Relaxed structures: P42/mnm MoO2(100) on Pna21 LiB3O5(100)

6 cells of MoO2(100) on 2 of LiB3O5(100), with [001] along [001]; the film is strained by −0.5% and −4.5% in the plane and +1.8% along its normal. The learned potential PET-MAD placed the film on the substrate, for up to three pairs of terminations. DFT then relaxed up to 6 Å on each side of the interface, with the rest of the substrate held and the rest of the film rigid, and the same atoms of each slab alone.

The interface (60 B, 20 Li, 30 Mo and 160 O atoms), relaxed in r2SCAN+rVV10:
270
Lattice="5.168 0 0 0 14.6557 0 0 0 50.4" pbc="T T F"
O 3.79 5.808 7.244
O 3.79 13.135 7.244
Li 2.333 4.88 7.47
Li 2.333 12.208 7.47
B 4.617 6.177 8.15
B 4.617 13.505 8.15
O 0.746 5.587 8.325
O 0.746 12.915 8.325
O 4.349 7.164 9.157
O 4.349 14.492 9.157
B 1.383 5.574 9.537
B 1.383 12.902 9.537
O 2.307 4.622 9.711
O 2.307 11.95 9.711
B 5.109 7.316 10.255
B 5.109 14.644 10.255
O 1.085 6.553 10.49
O 1.085 13.88 10.49
O 3.796 3.004 10.604
O 3.796 10.332 10.604
B 2.874 4.096 10.932
B 2.874 11.424 10.932
O 4.77 0.892 11.236
B 3.73 1.834 11.217
O 4.77 8.22 11.236
B 3.73 9.162 11.217
O 3.629 5.192 11.617
O 3.629 12.52 11.617
O 1.815 3.664 11.86
Li 2.462 6.777 11.943
O 1.815 10.992 11.86
Li 2.462 14.105 11.943
O 2.654 1.442 12.011
O 2.654 8.769 12.011
B 1.806 2.467 12.469
B 1.806 9.795 12.469
B 4.421 4.878 12.675
B 4.421 12.206 12.675
O 0.15 5.87 13.09
O 0.15 13.198 13.09
Li 5.164 0.508 13.331
O 4.39 3.704 13.332
Li 5.164 7.836 13.331
O 4.39 11.032 13.332
O 1.022 2.164 13.55
O 1.022 9.492 13.55
B 1.218 5.494 13.887
O 2.232 6.413 13.883
B 1.218 12.822 13.887
O 2.232 13.741 13.883
B 0.273 3.248 14.234
B 0.273 10.576 14.234
O 1.223 4.335 14.593
O 1.223 11.663 14.593
O 3.807 0.671 14.745
O 3.807 7.999 14.745
B 2.857 6.912 15.104
B 2.857 14.24 15.104
B 3.802 1.83 15.452
O 4.816 2.749 15.456
B 3.802 9.158 15.452
O 4.816 10.077 15.456
O 3.61 5.818 15.761
O 3.61 13.146 15.761
O 1.802 0.028 16.017
Li 2.576 4.154 16.038
O 1.802 7.356 16.017
Li 2.576 11.482 16.038
O 2.729 2.197 16.257
O 2.729 9.524 16.257
B 1.827 1.211 16.666
B 1.827 8.539 16.666
B 4.411 6.116 16.824
B 4.411 13.444 16.824
O 0.145 5.131 17.233
O 0.145 12.459 17.233
Li 5.16 3.174 17.451
O 4.386 7.3 17.472
Li 5.16 10.502 17.451
O 4.386 14.628 17.472
O 1.026 1.51 17.728
O 1.026 8.837 17.728
O 2.232 4.579 18.034
B 1.218 5.498 18.038
O 2.232 11.907 18.034
B 1.218 12.826 18.038
B 0.273 0.416 18.385
B 0.273 7.743 18.385
O 1.223 6.657 18.744
O 1.223 13.985 18.744
O 3.807 2.993 18.897
O 3.807 10.321 18.897
B 2.857 4.08 19.256
B 2.857 11.408 19.256
O 4.816 0.915 19.607
B 3.802 1.834 19.603
O 4.816 8.243 19.607
B 3.802 9.162 19.603
O 3.61 5.173 19.912
O 3.61 12.501 19.912
O 1.802 3.636 20.169
Li 2.576 6.838 20.189
O 1.802 10.964 20.169
Li 2.576 14.166 20.189
O 2.729 1.467 20.408
O 2.729 8.795 20.408
B 1.827 2.453 20.817
B 1.827 9.78 20.817
B 4.411 4.875 20.975
B 4.411 12.203 20.975
O 0.145 5.861 21.384
O 0.145 13.188 21.384
Li 5.16 0.49 21.602
O 4.386 3.692 21.623
Li 5.16 7.818 21.602
O 4.386 11.02 21.623
O 1.026 2.155 21.879
O 1.026 9.482 21.879
B 1.218 5.494 22.189
O 2.232 6.413 22.185
B 1.218 12.822 22.189
O 2.232 13.741 22.185
B 0.273 3.248 22.536
B 0.273 10.576 22.536
O 1.223 4.335 22.895
O 1.223 11.663 22.895
O 3.807 0.671 23.048
O 3.807 7.999 23.048
B 2.857 6.912 23.407
B 2.857 14.24 23.407
B 3.802 1.83 23.754
O 4.816 2.749 23.758
B 3.802 9.158 23.754
O 4.816 10.077 23.758
O 3.622 5.828 24.059
O 3.612 13.153 24.098
Li 2.628 4.174 24.25
O 1.803 0.022 24.311
O 1.806 7.352 24.32
Li 2.568 11.488 24.329
O 2.722 2.204 24.531
O 2.737 9.519 24.577
B 1.838 1.207 24.948
B 1.827 8.527 24.99
B 4.394 6.133 25.149
B 4.403 13.453 25.175
Li 5.146 3.169 25.64
O 0.112 5.125 25.565
O 0.105 12.442 25.629
O 4.38 0.004 25.78
O 4.363 7.306 25.796
Li 5.013 10.42 25.819
O 1.046 1.528 26
O 1.015 8.841 26.036
O 2.252 4.611 26.262
B 1.182 5.529 26.358
O 2.211 11.902 26.464
B 1.157 12.818 26.463
B 0.261 0.468 26.676
B 0.243 7.752 26.733
O 3.809 2.997 27.075
O 1.192 6.654 27.06
O 1.16 14.002 27.11
B 2.691 3.797 27.275
O 3.697 10.213 27.298
B 2.506 10.922 27.426
O 4.932 1.046 27.905
O 4.836 8.21 27.968
B 4.171 2.13 28.138
B 3.995 9.22 28.288
O 1.991 3.783 28.429
O 1.624 10.674 28.389
Li 0.841 14.541 29.108
O 3.708 2.44 29.37
O 3.351 9.293 29.487
B 2.607 3.264 29.579
B 2.022 10.011 29.627
Li 0.76 7.209 29.656
O 1.073 9.068 30.166
O 4.762 0.14 30.532
O 2.139 0.247 30.496
O 4.766 5.593 30.588
O 2.127 6.176 30.712
O 2.211 11.029 30.687
O 2.186 3.549 30.794
O 4.798 11.328 30.922
Mo 0.767 10.089 31.821
Mo 3.624 10.088 31.81
Mo 3.45 0.226 31.945
Mo 3.335 5.136 31.868
Mo 0.983 5.203 31.917
Mo 0.873 0.178 31.969
O 4.76 3.991 32.76
O 2.222 8.922 32.789
O 2.196 13.69 32.83
O 4.78 8.835 32.865
O 4.715 13.715 32.865
O 0.876 1.628 33.091
O 2.15 4.181 33.136
O 3.449 1.658 33.153
O 0.877 6.522 33.243
O 3.5 6.47 33.154
O 3.487 11.224 33.294
O 0.877 11.334 33.381
Mo 4.827 2.702 34.325
Mo 2.26 7.615 34.283
Mo 4.671 7.584 34.331
Mo 2.073 2.686 34.36
Mo 2.27 12.372 34.393
Mo 4.662 12.397 34.391
O 3.467 3.704 35.433
O 0.896 8.648 35.374
O 3.461 8.69 35.43
O 0.885 13.488 35.385
O 0.856 3.761 35.485
O 3.457 13.541 35.474
O 2.155 1.28 35.706
O 4.768 1.298 35.702
O 2.187 6.201 35.715
O 4.744 6.205 35.738
O 2.182 11.096 35.789
O 4.745 11.105 35.799
Mo 0.878 0.233 36.836
Mo 3.462 0.233 36.836
Mo 0.878 5.118 36.836
Mo 3.462 5.118 36.836
Mo 0.878 10.003 36.836
Mo 3.462 10.003 36.836
O 2.17 4.061 37.977
O 4.754 4.061 37.977
O 2.17 8.946 37.977
O 4.754 8.946 37.977
O 2.17 13.831 37.977
O 4.754 13.831 37.977
O 0.879 1.61 38.25
O 3.463 1.61 38.25
O 0.879 6.495 38.25
O 3.463 6.495 38.25
O 0.879 11.38 38.25
O 3.463 11.38 38.25
Mo 2.17 2.698 39.309
Mo 4.753 2.698 39.309
Mo 2.17 7.583 39.309
Mo 4.753 7.583 39.309
Mo 2.17 12.468 39.309
Mo 4.753 12.468 39.309
O 0.879 3.754 40.513
O 3.463 3.754 40.513
O 0.879 8.639 40.513
O 3.463 8.639 40.513
O 0.879 13.525 40.513
O 3.463 13.525 40.513
O 2.167 1.397 40.879
O 4.751 1.397 40.879
O 2.167 6.282 40.879
O 4.751 6.282 40.879
O 2.167 11.168 40.879
O 4.751 11.168 40.879
Mo 0.876 0.219 41.776
Mo 3.46 0.219 41.776
Mo 0.876 5.104 41.776
Mo 3.46 5.104 41.776
Mo 0.876 9.989 41.776
Mo 3.46 9.989 41.776
O 2.167 0.056 43.164
O 4.751 0.056 43.164
O 2.167 4.941 43.164
O 4.751 4.941 43.164
O 2.167 9.826 43.164
O 4.751 9.826 43.164

The strained slab of P42/mnm MoO2(100) alone (30 Mo and 60 O atoms), relaxed in r2SCAN+rVV10:
90
Lattice="5.168 0 0 0 14.6557 0 0 0 25.92" pbc="T T F"
O 2.24 0.459 6.705
O 4.782 0.462 6.706
O 2.202 5.348 6.708
O 4.819 5.345 6.705
O 2.235 10.227 6.704
O 4.786 10.23 6.706
Mo 0.927 0.151 8.05
Mo 3.511 0.184 8.107
Mo 3.511 5.019 8.059
Mo 0.926 5.082 8.1
Mo 0.926 9.905 8.058
Mo 3.51 9.966 8.098
O 2.194 3.749 8.781
O 4.827 3.749 8.781
O 2.242 8.635 8.781
O 4.779 8.635 8.781
O 2.218 13.521 8.782
O 4.804 13.522 8.782
O 0.927 1.394 9.398
O 3.51 1.51 9.419
O 3.511 6.281 9.387
O 0.926 6.396 9.427
O 0.926 11.177 9.376
O 3.51 11.27 9.434
Mo 2.12 2.609 10.498
Mo 4.901 2.608 10.498
Mo 2.319 7.493 10.498
Mo 4.702 7.494 10.498
Mo 2.12 12.379 10.497
Mo 4.9 12.379 10.497
O 3.512 3.722 11.46
O 0.926 3.798 11.528
O 0.927 8.605 11.46
O 3.51 8.682 11.529
O 3.511 13.494 11.464
O 0.926 13.564 11.527
O 2.209 1.321 11.9
O 4.811 1.32 11.9
O 2.235 6.204 11.899
O 4.786 6.204 11.899
O 2.2 11.088 11.897
O 4.82 11.088 11.897
Mo 0.926 0.199 12.971
Mo 3.51 0.199 12.971
Mo 0.926 5.084 12.971
Mo 3.51 5.084 12.971
Mo 0.926 9.97 12.971
Mo 3.51 9.97 12.971
O 2.218 4.027 14.113
O 4.802 4.027 14.113
O 2.218 8.912 14.113
O 4.802 8.912 14.113
O 2.218 13.797 14.113
O 4.802 13.797 14.113
O 0.927 1.577 14.385
O 3.511 1.577 14.385
O 0.927 6.462 14.385
O 3.511 6.462 14.385
O 0.927 11.347 14.385
O 3.511 11.347 14.385
Mo 2.218 2.664 15.445
Mo 4.802 2.664 15.445
Mo 2.218 7.55 15.445
Mo 4.802 7.55 15.445
Mo 2.218 12.435 15.445
Mo 4.802 12.435 15.445
O 0.927 3.721 16.648
O 3.511 3.721 16.648
O 0.927 8.606 16.648
O 3.511 8.606 16.648
O 0.927 13.491 16.648
O 3.511 13.491 16.648
O 2.216 1.363 17.015
O 4.8 1.363 17.015
O 2.216 6.249 17.015
O 4.8 6.249 17.015
O 2.216 11.134 17.015
O 4.8 11.134 17.015
Mo 0.924 0.185 17.911
Mo 3.508 0.185 17.911
Mo 0.924 5.07 17.911
Mo 3.508 5.07 17.911
Mo 0.924 9.956 17.911
Mo 3.508 9.956 17.911
O 2.215 0.022 19.299
O 4.799 0.022 19.299
O 2.215 4.907 19.299
O 4.799 4.907 19.299
O 2.215 9.793 19.299
O 4.799 9.793 19.299

The interface (60 B, 20 Li, 30 Mo and 160 O atoms), relaxed in r2SCAN+rVV10:
270
Lattice="5.168 0 0 0 14.6557 0 0 0 48" pbc="T T F"
O 3.68 0.762 6.874
O 3.68 8.09 6.874
B 3.414 2.059 7.341
B 3.414 9.387 7.341
B 2.969 7.091 7.447
B 2.969 14.419 7.447
O 4.255 3.017 7.564
O 4.255 10.345 7.564
O 3.583 5.865 7.708
O 3.583 13.193 7.708
O 2.062 2.289 7.777
O 2.062 9.616 7.777
O 1.71 7.278 7.965
O 1.71 14.605 7.965
Li 2.756 4.109 8.099
Li 2.756 11.436 8.099
B 1.464 1.24 8.415
B 1.464 8.568 8.415
B 4.419 6.055 8.797
B 4.419 13.383 8.797
O 0.214 5.122 9.107
O 0.214 12.449 9.107
Li 5.064 3.164 9.23
Li 5.064 10.492 9.23
O 4.262 7.159 9.545
O 4.262 14.487 9.545
O 0.797 1.462 9.568
O 0.797 8.789 9.568
O 2.259 4.604 10.007
B 1.234 5.503 9.975
O 2.259 11.932 10.007
B 1.234 12.831 9.975
B 0.185 0.371 10.349
B 0.185 7.699 10.349
O 1.188 6.656 10.687
O 1.188 13.984 10.687
O 3.782 2.988 10.849
O 3.782 10.316 10.849
B 2.855 4.081 11.229
B 2.855 11.409 11.229
O 4.806 0.922 11.578
B 3.791 1.84 11.565
O 4.806 8.25 11.578
B 3.791 9.168 11.565
O 3.61 5.173 11.882
O 3.61 12.501 11.882
O 1.802 3.636 12.138
O 1.802 10.964 12.138
Li 2.576 6.838 12.159
Li 2.576 14.166 12.159
O 2.729 1.467 12.377
O 2.729 8.795 12.377
B 1.827 2.453 12.786
B 1.827 9.78 12.786
B 4.411 4.875 12.945
B 4.411 12.203 12.945
O 0.145 5.861 13.353
O 0.145 13.188 13.353
Li 5.16 0.49 13.572
O 4.386 3.692 13.593
Li 5.16 7.818 13.572
O 4.386 11.02 13.593
O 1.026 2.155 13.849
O 1.026 9.482 13.849
B 1.218 5.494 14.158
O 2.232 6.413 14.154
B 1.218 12.822 14.158
O 2.232 13.741 14.154
B 0.273 3.248 14.506
B 0.273 10.576 14.506
O 1.223 4.335 14.865
O 1.223 11.663 14.865
O 3.807 0.671 15.017
O 3.807 7.999 15.017
B 2.857 6.912 15.376
B 2.857 14.24 15.376
B 3.802 1.83 15.723
O 4.816 2.749 15.727
B 3.802 9.158 15.723
O 4.816 10.077 15.727
O 3.61 5.818 16.033
O 3.61 13.146 16.033
O 1.802 0.028 16.289
Li 2.576 4.154 16.31
O 1.802 7.356 16.289
Li 2.576 11.482 16.31
O 2.729 2.197 16.529
O 2.729 9.524 16.529
B 1.827 1.211 16.937
B 1.827 8.539 16.937
B 4.411 6.116 17.096
B 4.411 13.444 17.096
O 0.145 5.131 17.504
O 0.145 12.459 17.504
Li 5.16 3.174 17.723
O 4.386 7.3 17.744
Li 5.16 10.502 17.723
O 4.386 14.628 17.744
O 1.026 1.51 18
O 1.026 8.837 18
O 2.232 4.579 18.305
B 1.218 5.498 18.309
O 2.232 11.907 18.305
B 1.218 12.826 18.309
B 0.273 0.416 18.657
B 0.273 7.743 18.657
O 1.223 6.657 19.016
O 1.223 13.985 19.016
O 3.807 2.993 19.168
O 3.807 10.321 19.168
B 2.857 4.08 19.527
B 2.857 11.408 19.527
O 4.816 0.915 19.878
B 3.802 1.834 19.874
O 4.816 8.243 19.878
B 3.802 9.162 19.874
O 3.61 5.173 20.184
O 3.61 12.501 20.184
O 1.802 3.636 20.44
O 1.802 10.964 20.44
Li 2.576 6.838 20.461
Li 2.576 14.166 20.461
O 2.729 1.467 20.68
O 2.729 8.795 20.68
B 1.827 2.453 21.088
B 1.827 9.78 21.088
B 4.411 4.875 21.247
B 4.411 12.203 21.247
O 0.145 5.861 21.655
O 0.145 13.188 21.655
Li 5.16 0.49 21.874
O 4.386 3.692 21.895
Li 5.16 7.818 21.874
O 4.386 11.02 21.895
O 1.025 9.489 22.142
O 1.028 2.155 22.153
B 1.215 5.485 22.449
O 2.216 6.423 22.391
B 1.214 12.817 22.482
O 2.259 13.701 22.524
B 0.264 3.245 22.806
B 0.271 10.579 22.804
O 1.205 4.338 23.175
O 1.203 11.66 23.182
O 3.725 8.051 23.302
O 3.84 0.604 23.389
B 2.698 7.027 23.613
B 2.922 14.147 23.759
O 4.799 2.722 24.023
B 3.788 9.206 24.013
O 4.833 10.068 24.023
B 3.828 1.758 24.098
O 1.576 7.64 24.318
O 3.229 5.948 24.447
O 3.711 13.079 24.42
Li 2.568 4.089 24.723
O 1.867 14.545 24.692
Li 2.41 11.593 24.801
O 2.761 9.612 24.883
O 2.808 2.047 25
B 1.74 8.714 25.106
B 1.904 1.049 25.366
B 3.992 6.119 25.536
B 4.396 13.317 25.581
Li 0.242 3.114 25.901
O 4.693 5.051 25.993
O 0.148 12.348 26.004
O 4.229 7.389 26.062
O 0.905 8.863 26.202
Li 4.808 10.469 26.229
O 1.677 4.257 26.344
O 4.308 14.501 26.274
O 1.027 1.313 26.384
B 0.373 7.585 26.404
B 0.856 5.26 26.462
O 2.414 12.042 26.71
O 1.187 6.589 26.817
B 1.293 12.67 26.79
B 0.209 0.346 27.06
O 1.02 13.799 27.662
O 5.01 0.996 28.368
O 2.713 9.839 28.43
O 0.057 10.127 28.439
O 0.093 5.044 28.552
O 2.755 5.251 28.585
O 2.554 1.061 28.892
Mo 1.187 14.593 29.555
Mo 3.974 0.147 29.823
Mo 1.391 9.747 29.784
Mo 1.424 4.809 29.878
Mo 3.967 9.774 29.858
Mo 3.998 4.844 29.954
O 2.636 13.478 30.513
O 0.129 3.505 30.579
O 2.703 3.538 30.611
O 0.104 8.498 30.583
O 2.673 8.493 30.61
O 0.053 13.489 30.739
O 1.392 11.078 31.046
O 3.965 11.131 31.12
O 1.368 1.148 31.219
O 1.395 6.107 31.166
O 3.992 6.207 31.217
O 3.998 1.281 31.281
Mo 0.186 12.233 32.226
Mo 2.597 12.254 32.186
Mo 0.22 2.369 32.268
Mo 2.57 2.354 32.255
Mo 0.201 7.307 32.276
Mo 2.594 7.311 32.269
O 3.98 3.515 33.22
O 3.982 8.408 33.247
O 3.969 13.309 33.243
O 1.403 3.577 33.305
O 1.4 8.467 33.318
O 1.397 13.366 33.298
O 0.11 10.865 33.629
O 2.675 10.883 33.611
O 0.115 1.122 33.7
O 2.677 1.115 33.692
O 0.116 6.003 33.661
O 2.681 6.003 33.66
Mo 1.396 0 34.728
Mo 3.98 0 34.728
Mo 1.396 4.885 34.728
Mo 3.98 4.885 34.728
Mo 1.396 9.77 34.728
Mo 3.98 9.77 34.728
O 0.104 3.828 35.87
O 2.688 3.828 35.87
O 0.104 8.713 35.87
O 2.688 8.713 35.87
O 0.104 13.598 35.87
O 2.688 13.598 35.87
O 1.398 1.377 36.142
O 3.982 1.377 36.142
O 1.398 6.263 36.142
O 3.982 6.263 36.142
O 1.398 11.148 36.142
O 3.982 11.148 36.142
Mo 0.104 2.465 37.202
Mo 2.688 2.465 37.202
Mo 0.104 7.351 37.202
Mo 2.688 7.351 37.202
Mo 0.104 12.236 37.202
Mo 2.688 12.236 37.202
O 1.398 3.522 38.406
O 3.982 3.522 38.406
O 1.398 8.407 38.406
O 3.982 8.407 38.406
O 1.398 13.292 38.406
O 3.982 13.292 38.406
O 0.102 1.164 38.772
O 2.686 1.164 38.772
O 0.102 6.05 38.772
O 2.686 6.05 38.772
O 0.102 10.935 38.772
O 2.686 10.935 38.772
Mo 1.395 4.871 39.669
Mo 3.979 4.871 39.669
Mo 1.395 9.757 39.669
Mo 3.979 9.757 39.669
Mo 1.395 14.642 39.669
Mo 3.979 14.642 39.669
O 0.102 4.708 41.057
O 2.686 4.708 41.057
O 0.102 9.594 41.057
O 2.686 9.594 41.057
O 0.102 14.479 41.057
O 2.686 14.479 41.057
